Relaxed crystal structures

Ba6Sn7S20 (C2/c), relaxed in r2SCAN+rVV10:
{"group": "C2/c", "cell": {"a": 24.554, "b": 6.366, "c": 23.123, "beta": 89.57}, "sites": [["Ba", "8f", 0.0366, 0.2407, 0.4241], ["Ba", "8f", 0.1557, 0.1991, 0.2005], ["Ba", "8f", 0.236, 0.1833, 0.3983], ["Sn", "4e", 0, 0.6539, 0.25], ["Sn", "8f", 0.088, 0.3975, 0.5978], ["Sn", "8f", 0.1427, 0.2636, 0.823], ["Sn", "8f", 0.1737, 0.298, 0.9989], ["S", "8f", 0.0081, 0.2567, 0.5573], ["S", "8f", 0.0344, 0.406, 0.1819], ["S", "8f", 0.0623, 0.0779, 0.7866], ["S", "8f", 0.0981, 0.2262, 0.0709], ["S", "8f", 0.1292, 0.1075, 0.9209], ["S", "8f", 0.1341, 0.3714, 0.3302], ["S", "8f", 0.1538, 0.2914, 0.6669], ["S", "8f", 0.1587, 0.3294, 0.506], ["S", "8f", 0.222, 0.1011, 0.7857], ["S", "8f", 0.2395, 0.1723, 0.07]]}

BaTa2S4 (Pbcm), relaxed in r2SCAN+rVV10:
{"group": "Pbcm", "cell": {"a": 5.846, "b": 15.56, "c": 6.729}, "sites": [["Ba", "4d", 0.3043, -0.0028, 0.25], ["Ta", "4d", 0.3305, 0.2488, 0.25], ["Ta", "4c", 0.8326, 0.25, 0], ["S", "4d", -0.0093, 0.1497, 0.25], ["S", "4d", 0.0084, 0.3487, 0.25], ["S", "8e", 0.4976, 0.1503, 0]]}

Ba7Hf8S23 (Pc), relaxed in r2SCAN+rVV10:
{"group": "Pc", "cell": {"a": 38.754, "b": 7.065, "c": 6.828, "beta": 93.5}, "sites": [["Ba", "2a", 0.0039, 0.7596, 0.966], ["Ba", "2a", 0.1289, 0.7492, 0.0584], ["Ba", "2a", 0.257, 0.748, 0.0408], ["Ba", "2a", 0.3859, 0.7524, 0.1498], ["Ba", "2a", 0.5147, 0.748, 0.1301], ["Ba", "2a", 0.6429, 0.7495, 0.2362], ["Ba", "2a", 0.768, 0.7607, 0.2311], ["Hf", "2a", 0.0607, 0.2487, 0.0035], ["Hf", "2a", 0.1917, 0.2503, 0.0512], ["Hf", "2a", 0.3212, 0.2499, 0.0949], ["Hf", "2a", 0.4506, 0.2499, 0.1395], ["Hf", "2a", 0.5801, 0.2504, 0.1858], ["Hf", "2a", 0.7112, 0.249, 0.2282], ["Hf", "2a", 0.8874, 0.1266, 0.8791], ["Hf", "2a", 0.8847, 0.626, 0.8767], ["S", "2a", -0.0027, 0.2124, -0.0187], ["S", "2a", 0.0582, 0.5355, 0.2164], ["S", "2a", 0.0696, 0.9616, 0.7987], ["S", "2a", 0.1277, 0.3, 0.0289], ["S", "2a", 0.1997, 0.5371, 0.264], ["S", "2a", 0.1858, 0.9631, 0.8378], ["S", "2a", 0.2569, 0.1944, 0.072], ["S", "2a", 0.3141, 0.5363, 0.3039], ["S", "2a", 0.3289, 0.9637, 0.8862], ["S", "2a", 0.3859, 0.3067, 0.1182], ["S", "2a", 0.4576, 0.5363, 0.3535], ["S", "2a", 0.4428, 0.9638, 0.9255], ["S", "2a", 0.5148, 0.1945, 0.1613], ["S", "2a", 0.572, 0.5371, 0.393], ["S", "2a", 0.5859, 0.9631, 0.9765], ["S", "2a", 0.644, 0.2998, 0.2077], ["S", "2a", 0.7134, 0.5369, 0.4415], ["S", "2a", 0.7023, 0.9612, 0.0177], ["S", "2a", 0.7745, 0.2143, 0.2521], ["S", "2a", 0.8506, 0.1204, 0.5437], ["S", "2a", 0.8491, 0.6275, 0.5305], ["S", "2a", 0.9225, 0.1277, 0.2237], ["S", "2a", 0.9218, 0.6199, 0.2119]]}

Ba3Ta2S6 (Pm), no spin, relaxed in r2SCAN+rVV10:
{"group": "Pm", "cell": {"a": 5.877, "b": 6.553, "c": 15.908, "beta": 90.73}, "sites": [["Ba", "1a", 0, 0, 0], ["Ba", "1a", 0.0208, 0, 0.4972], ["Ba", "1a", 0.4955, 0, 0.7396], ["Ba", "1b", 0.4506, 0.5, 0.0106], ["Ba", "1b", 0.4739, 0.5, 0.5143], ["Ba", "1b", 0.9784, 0.5, 0.7733], ["Ta", "1a", 0.4, 0, 0.2562], ["Ta", "1b", 0.4067, 0.5, 0.2567], ["Ta", "2c", 0.906, 0.2475, 0.2551], ["S", "1a", 0.5211, 0, 0.5556], ["S", "1a", 0.7197, 0, 0.1565], ["S", "1a", 0.7291, 0, 0.3498], ["S", "1a", 0.9985, 0, 0.8003], ["S", "1b", 0.4759, 0.5, 0.7145], ["S", "1b", 0.7382, 0.5, 0.1618], ["S", "1b", 0.7491, 0.5, 0.3548], ["S", "1b", 0.9512, 0.5, 0.957], ["S", "2c", 0.2345, 0.249, 0.1565], ["S", "2c", 0.2389, 0.2528, 0.3552]]}

Ba5Hf2S11 (P1), relaxed in r2SCAN+rVV10:
{"group": "P1", "cell": {"a": 4.892, "b": 4.92, "c": 20.947, "alpha": 89.19, "beta": 84.73, "gamma": 90.13}, "sites": [["Ba", "1a", 0.994, 0.999, 0.0126], ["Ba", "1a", 0.9109, 0.9843, 0.2253], ["Ba", "1a", 0.3499, 0.4738, 0.3863], ["Ba", "1a", 0.2715, 0.4596, 0.6007], ["Ba", "1a", 0.6787, 0.9705, 0.7701], ["Hf", "1a", 0.4553, 0.4909, 0.1138], ["Hf", "1a", 0.8066, 0.9671, 0.4958], ["S", "1a", 0.5062, 0.4971, -0.0048], ["S", "1a", 0.953, 0.4911, 0.1201], ["S", "1a", 0.4513, 0.9905, 0.1201], ["S", "1a", 0.406, 0.4825, 0.2424], ["S", "1a", 0.852, 0.9748, 0.3755], ["S", "1a", 0.3054, 0.9666, 0.4983], ["S", "1a", 0.8083, 0.467, 0.4983], ["S", "1a", 0.7508, 0.9606, 0.622], ["S", "1a", 0.1191, 0.4804, 0.7491], ["S", "1a", 0.2523, 0.4206, 0.8412], ["S", "1a", 0.1571, 1.017, 0.8631]]}

Ba2HfS5 (P2), relaxed in r2SCAN+rVV10:
{"group": "P2", "cell": {"a": 4.872, "b": 4.92, "c": 27.194, "beta": 97.36}, "sites": [["Ba", "2e", 0.5598, 0.5, 0.0835], ["Ba", "2e", 0.15, -0.0044, 0.2089], ["Ba", "2e", 0.2688, -0.0153, 0.3753], ["Hf", "1a", 0, 0.0003, 0], ["Hf", "2e", 0.711, 0.4974, 0.2936], ["S", "1a", 0, 0.5003, 0], ["S", "1c", 0.5, -0.0001, 0], ["S", "2e", 0.068, 0.0007, 0.0951], ["S", "2e", 0.6411, 0.5032, 0.1977], ["S", "2e", 0.2104, 0.4886, 0.2933], ["S", "2e", 0.7099, -0.0025, 0.2925], ["S", "2e", 0.7743, 0.5121, 0.3875], ["S", "2e", 0.6971, 1.3915, 0.5276], ["S", "1b", 0, 0.157, 0.5]]}

Ba6Hf3S13 (P2), relaxed in r2SCAN+rVV10:
{"group": "P2", "cell": {"a": 4.905, "b": 4.923, "c": 74.169, "beta": 88.89}, "sites": [["Ba", "2e", 0.4911, 0.4999, 0.0302], ["Ba", "2e", 0.9775, -0.0001, 0.076], ["Ba", "2e", 0.9598, -0.0001, 0.1364], ["Ba", "2e", 0.4463, 0.5, 0.1822], ["Ba", "2e", 0.4285, 0.5, 0.2426], ["Ba", "2e", 0.9151, 0, 0.2884], ["Ba", "2e", 0.8973, -0.0001, 0.3489], ["Ba", "2e", 0.3847, 0.4955, 0.3945], ["Ba", "2e", 0.3664, 0.4836, 0.4548], ["Hf", "1a", 0, -0.0002, 0], ["Hf", "2e", 0.4687, 0.5, 0.1062], ["Hf", "2e", 0.9373, -0.0001, 0.2124], ["Hf", "2e", 0.4062, 0.5001, 0.3186], ["Hf", "2e", 0.8761, 0.9969, 0.4252], ["S", "1a", 0, 0.4998, 0], ["S", "1c", 0.5, -0.0001, 0], ["S", "2e", 0.9898, -0.0002, 0.0345], ["S", "2e", 0.4788, 0.5, 0.0717], ["S", "2e", 0.9687, 0.4998, 0.1062], ["S", "2e", 0.4686, 0, 0.1062], ["S", "2e", 0.4585, 0.5, 0.1407], ["S", "2e", 0.9475, -0.0001, 0.1779], ["S", "2e", 0.4373, 0, 0.2124], ["S", "2e", 0.9374, 0.5, 0.2124], ["S", "2e", 0.9272, -0.0001, 0.247], ["S", "2e", 0.4163, 0.5002, 0.2841], ["S", "2e", 0.9062, 0.4999, 0.3186], ["S", "2e", 0.4062, 0.0001, 0.3186], ["S", "2e", 0.3961, 0.5005, 0.3532], ["S", "2e", 0.885, 0.0038, 0.3904], ["S", "2e", 0.3757, 0.9894, 0.4251], ["S", "2e", 0.8758, 0.4977, 0.4248], ["S", "2e", 0.8625, 0.0137, 0.4593], ["S", "2e", 0.3243, 0.894, 0.49], ["S", "1b", 0, 0.6618, 0.5]]}

Ba2HfS6 (P21), no spin, relaxed in r2SCAN+rVV10:
{"group": "P2_1", "cell": {"a": 4.922, "b": 4.898, "c": 20.037, "beta": 90.2}, "sites": [["Ba", "2a", 0.2432, 0, 0.1939], ["Ba", "2a", 0.2476, 0.9976, 0.4164], ["Hf", "2a", 0.2535, 0.9973, 0.6987], ["S", "2a", 0.2465, 0.4987, 0.3033], ["S", "2a", 0.2501, 0.9958, 0.5693], ["S", "2a", 0.2506, 0.9911, 0.8248], ["S", "2a", 0.256, 0.497, 0.6969], ["S", "2a", 0.284, 0.7379, 0.0216], ["S", "2a", 0.3785, 0.4247, 0.9482]]}

Ba16Hf8S35 (C2), relaxed in r2SCAN+rVV10:
{"group": "C2", "cell": {"a": 132.592, "b": 4.922, "c": 4.903, "beta": 89.13}, "sites": [["Ba", "4c", 0.0253, 0.4836, 0.342], ["Ba", "4c", 0.059, 0.4956, 0.3286], ["Ba", "4c", 0.0845, 0.0006, 0.8171], ["Ba", "4c", 0.1184, 0.0008, 0.8032], ["Ba", "4c", 0.144, 0.501, 0.2929], ["Ba", "4c", 0.1778, 0.501, 0.2791], ["Ba", "4c", 0.2034, 0.0011, 0.7688], ["Ba", "4c", 0.2372, 0.0011, 0.755], ["Hf", "4c", 0.0418, 0.9967, 0.8363], ["Hf", "4c", 0.1015, 0.5008, 0.3101], ["Hf", "4c", 0.1609, 0.001, 0.786], ["Hf", "4c", 0.2203, 0.5011, 0.2619], ["S", "2a", 0, 0.6613, 0], ["S", "4c", 0.0056, 0.8938, 0.3191], ["S", "4c", 0.0228, 0.0134, 0.8405], ["S", "4c", 0.0419, 0.9896, 0.3358], ["S", "4c", 0.0421, 0.4976, 0.8356], ["S", "4c", 0.0613, 0.0038, 0.8268], ["S", "4c", 0.0821, 0.501, 0.3181], ["S", "4c", 0.1014, 0.0008, 0.3102], ["S", "4c", 0.1014, 0.5007, 0.8101], ["S", "4c", 0.1208, 0.5009, 0.3022], ["S", "4c", 0.1416, 0.0009, 0.7939], ["S", "4c", 0.1609, 0.501, 0.786], ["S", "4c", 0.1609, 0.001, 0.286], ["S", "4c", 0.1802, 0.001, 0.7781], ["S", "4c", 0.201, 0.5011, 0.2698], ["S", "4c", 0.2203, 0.0011, 0.2619], ["S", "4c", 0.2203, 0.5012, 0.7619], ["S", "4c", 0.2396, 0.5011, 0.254]]}

Ba2HfS5 (P2), relaxed in r2SCAN:
{"group": "P2", "cell": {"a": 4.89, "b": 4.942, "c": 27.546, "beta": 97.65}, "sites": [["Ba", "2e", 0.5622, 0.5, 0.0829], ["Ba", "2e", 0.1569, 0.9968, 0.2072], ["Ba", "2e", 0.282, 0.9901, 0.3723], ["Hf", "1a", 0, 0.0002, 0], ["Hf", "2e", 0.7205, 0.4982, 0.2915], ["S", "1a", 0, 0.5002, 0], ["S", "1c", 0.5, 0, 0], ["S", "2e", 0.0705, 0.0006, 0.0941], ["S", "2e", 0.6467, 0.5024, 0.1964], ["S", "2e", 0.2195, 0.4926, 0.291], ["S", "2e", 0.72, 0.9984, 0.2904], ["S", "2e", 0.783, 0.5085, 0.3843], ["S", "2e", 0.6993, 0.3812, 0.5275], ["S", "1b", 0, 0.1508, 0.5]]}

Ba16Hf8S35 (P1), relaxed in r2SCAN+rVV10:
{"group": "P1", "cell": {"a": 4.929, "b": 4.933, "c": 65.534, "alpha": 88.42, "beta": 90.03, "gamma": 90.04}, "sites": [["Ba", "1a", 0.5, 0.4976, 0.0049], ["Ba", "1a", 0.5007, 0.4666, 0.0725], ["Ba", "1a", 0.0011, 0.9461, 0.125], ["Ba", "1a", 0.0016, 0.9198, 0.1964], ["Ba", "1a", 0.002, 0.8937, 0.2677], ["Ba", "1a", 0.5023, 0.3742, 0.3203], ["Ba", "1a", 0.5027, 0.3492, 0.3884], ["Ba", "1a", 0.003, 0.8301, 0.44], ["Ba", "1a", 0.0034, 0.8051, 0.508], ["Ba", "1a", 0.5037, 0.2857, 0.5607], ["Ba", "1a", 0.5042, 0.2595, 0.632], ["Ba", "1a", 0.5047, 0.2332, 0.7034], ["Ba", "1a", 0.0074, 0.7138, 0.7558], ["Ba", "1a", 0.0142, 0.6882, 0.8232], ["Ba", "1a", 0.5106, 0.187, 0.8778], ["Ba", "1a", 0.0019, -0.0327, 0.9515], ["Hf", "1a", 0.0005, 0.9789, 0.0385], ["Hf", "1a", 0.5013, 0.4341, 0.1575], ["Hf", "1a", 0.5018, 0.4055, 0.2353], ["Hf", "1a", 0.0025, 0.8618, 0.3541], ["Hf", "1a", 0.5032, 0.3175, 0.4743], ["Hf", "1a", 0.0039, 0.7738, 0.5931], ["Hf", "1a", 0.0044, 0.7452, 0.6709], ["Hf", "1a", 0.5069, 0.2013, 0.7901], ["S", "1a", 0.0004, -0.0112, -0.0005], ["S", "1a", 0.5005, 0.98, 0.0386], ["S", "1a", 0.0006, 0.4784, 0.0387], ["S", "1a", 0.0008, 0.9627, 0.0777], ["S", "1a", 0.5011, 0.448, 0.1193], ["S", "1a", 0.0013, 0.4336, 0.1589], ["S", "1a", 0.5013, 0.9336, 0.159], ["S", "1a", 0.5016, 0.4198, 0.1965], ["S", "1a", 0.0018, 0.4061, 0.234], ["S", "1a", 0.5018, 0.906, 0.234], ["S", "1a", 0.5021, 0.3914, 0.2736], ["S", "1a", 0.0023, 0.8761, 0.3152], ["S", "1a", 0.5025, 0.8617, 0.3543], ["S", "1a", 0.0025, 0.3617, 0.3543], ["S", "1a", 0.0028, 0.8474, 0.3933], ["S", "1a", 0.503, 0.3318, 0.4353], ["S", "1a", 0.0032, 0.3175, 0.4743], ["S", "1a", 0.5032, 0.8175, 0.4743], ["S", "1a", 0.5035, 0.3032, 0.5134], ["S", "1a", 0.0037, 0.7879, 0.5549], ["S", "1a", 0.5039, 0.7733, 0.5946], ["S", "1a", 0.0039, 0.2733, 0.5946], ["S", "1a", 0.0041, 0.7595, 0.6321], ["S", "1a", 0.5044, 0.7456, 0.6697], ["S", "1a", 0.0045, 0.2457, 0.6696], ["S", "1a", 0.0045, 0.7311, 0.7093], ["S", "1a", 0.5034, 0.2161, 0.7509], ["S", "1a", 0.0064, 0.2012, 0.7898], ["S", "1a", 0.51, 0.7014, 0.7899], ["S", "1a", 0.4988, 0.1878, 0.8291], ["S", "1a", 0.9077, 0.6905, 0.8692], ["S", "1a", 0.1093, 0.6359, 0.898], ["S", "1a", 0.0251, 0.2352, 0.906], ["S", "1a", 0.5002, 0.696, 0.9315], ["S", "1a", 0.498, 0.454, 0.9583]]}

Ba5Hf2S11 (P-1), relaxed in r2SCAN:
{"group": "P-1", "cell": {"a": 4.951, "b": 4.967, "c": 40.753, "alpha": 87.43, "beta": 89.53, "gamma": 90.3}, "sites": [["Ba", "2i", 0.7471, 0.7346, 0.0419], ["Ba", "2i", 0.7396, 0.694, 0.1521], ["Ba", "2i", 0.237, 0.1627, 0.2353], ["Ba", "2i", 0.2383, 0.1213, 0.3435], ["Ba", "2i", 0.7149, 0.6053, 0.4349], ["Hf", "2i", 0.2433, 0.2144, 0.0968], ["Hf", "2i", 0.7322, 0.6423, 0.2914], ["S", "2i", 0.2476, 0.2375, 0.034], ["S", "2i", 0.7433, 0.2143, 0.0969], ["S", "2i", 0.2434, 0.7144, 0.0969], ["S", "2i", 0.2387, 0.1913, 0.1597], ["S", "2i", 0.7316, 0.6667, 0.2281], ["S", "2i", 0.2313, 0.642, 0.2904], ["S", "2i", 0.7361, 0.1429, 0.2906], ["S", "2i", 0.7157, 0.6217, 0.3542], ["S", "2i", 0.1067, 0.128, 0.4175], ["S", "2i", 0.3168, 0.075, 0.4616], ["S", "2i", 0.225, 0.6923, 0.4796]]}

Ba5Hf2S11 (P-1), relaxed in r2SCAN:
{"group": "P-1", "cell": {"a": 4.931, "b": 4.947, "c": 41.868, "alpha": 88.03, "beta": 91.39, "gamma": 90.16}, "sites": [["Ba", "2i", 0.2594, 0.2574, 0.0472], ["Ba", "2i", 0.6795, 0.3533, 0.1651], ["Ba", "2i", 0.7017, 0.3185, 0.2708], ["Ba", "2i", 0.2195, 0.7933, 0.3514], ["Ba", "2i", 0.2416, 0.7619, 0.4592], ["Hf", "2i", 0.1909, 0.834, 0.2151], ["Hf", "2i", 0.7306, 0.2775, 0.4056], ["S", "2i", 0.6655, 0.7761, 0.029], ["S", "2i", 0.8492, 0.7259, 0.0752], ["S", "2i", 0.7799, 0.3278, 0.0894], ["S", "2i", 0.1829, 0.8466, 0.1544], ["S", "2i", 0.6913, 0.8364, 0.2165], ["S", "2i", 0.1895, 0.3334, 0.2166], ["S", "2i", 0.2052, 0.8135, 0.2774], ["S", "2i", 0.7181, 0.2952, 0.3443], ["S", "2i", 0.2306, 0.2776, 0.4054], ["S", "2i", 0.7305, 0.7775, 0.4054], ["S", "2i", 0.7432, 0.2596, 0.4668]]}

Ba2HfS5 (P-1), relaxed in r2SCAN:
{"group": "P-1", "cell": {"a": 5.022, "b": 4.975, "c": 34.495, "alpha": 91.56, "beta": 92.4, "gamma": 90.77}, "sites": [["Ba", "2i", 0.7643, 0.7592, 0.0493], ["Ba", "2i", 0.8014, 0.7837, 0.1773], ["Ba", "2i", 0.332, 0.2896, 0.2792], ["Ba", "2i", 0.377, 0.3091, 0.4191], ["Hf", "2i", 0.2831, 0.2719, 0.1143], ["Hf", "2i", 0.8521, 0.8003, 0.3382], ["S", "2i", 0.2615, 0.258, 0.0401], ["S", "2i", 0.7829, 0.2715, 0.114], ["S", "2i", 0.283, 0.7719, 0.114], ["S", "2i", 0.3044, 0.287, 0.1884], ["S", "2i", 0.8255, 0.8124, 0.2669], ["S", "2i", 0.3482, 0.7988, 0.3414], ["S", "2i", 0.8444, 0.3111, 0.3449], ["S", "2i", 0.8587, 0.9318, 0.4126], ["S", "2i", 0.9403, 0.6737, 0.4581], ["S", "2i", 0.3217, 0.7851, 0.476]]}

Ba11Hf5S23 (P-1), relaxed in r2SCAN+rVV10:
{"group": "P-1", "cell": {"a": 4.915, "b": 4.922, "c": 88.715, "alpha": 89.27, "beta": 90.88, "gamma": 90.07}, "sites": [["Ba", "2i", 0.2489, 0.2665, 0.0217], ["Ba", "2i", 0.6286, 0.3521, 0.0765], ["Ba", "2i", 0.6446, 0.3371, 0.1261], ["Ba", "2i", 0.1572, 0.8272, 0.164], ["Ba", "2i", 0.1713, 0.8156, 0.2146], ["Ba", "2i", 0.682, 0.3068, 0.2529], ["Ba", "2i", 0.696, 0.2952, 0.3033], ["Ba", "2i", 0.2064, 0.7864, 0.3416], ["Ba", "2i", 0.2204, 0.7748, 0.3921], ["Ba", "2i", 0.7309, 0.266, 0.4304], ["Ba", "2i", 0.7448, 0.2544, 0.4809], ["Hf", "2i", 0.1382, 0.8426, 0.1], ["Hf", "2i", 0.6643, 0.3214, 0.1894], ["Hf", "2i", 0.189, 0.801, 0.2781], ["Hf", "2i", 0.7134, 0.2806, 0.3669], ["Hf", "2i", 0.2378, 0.7602, 0.4556], ["S", "2i", 0.6689, 0.7813, 0.0138], ["S", "2i", 0.8411, 0.7358, 0.0359], ["S", "2i", 0.7671, 0.3341, 0.0418], ["S", "2i", 0.1384, 0.8448, 0.0714], ["S", "2i", 0.6387, 0.8448, 0.1006], ["S", "2i", 0.1352, 0.3421, 0.1007], ["S", "2i", 0.1491, 0.8336, 0.1293], ["S", "2i", 0.6564, 0.3278, 0.1605], ["S", "2i", 0.1643, 0.3214, 0.1893], ["S", "2i", 0.6642, 0.8214, 0.1893], ["S", "2i", 0.6724, 0.3147, 0.2182], ["S", "2i", 0.181, 0.8076, 0.2492], ["S", "2i", 0.689, 0.801, 0.2781], ["S", "2i", 0.189, 0.301, 0.2781], ["S", "2i", 0.1969, 0.7944, 0.307], ["S", "2i", 0.7055, 0.2872, 0.338], ["S", "2i", 0.2134, 0.2806, 0.3669], ["S", "2i", 0.7134, 0.7806, 0.3669], ["S", "2i", 0.7214, 0.274, 0.3957], ["S", "2i", 0.2299, 0.7668, 0.4268], ["S", "2i", 0.7378, 0.7602, 0.4556], ["S", "2i", 0.2378, 0.2602, 0.4556], ["S", "2i", 0.2458, 0.7536, 0.4845]]}
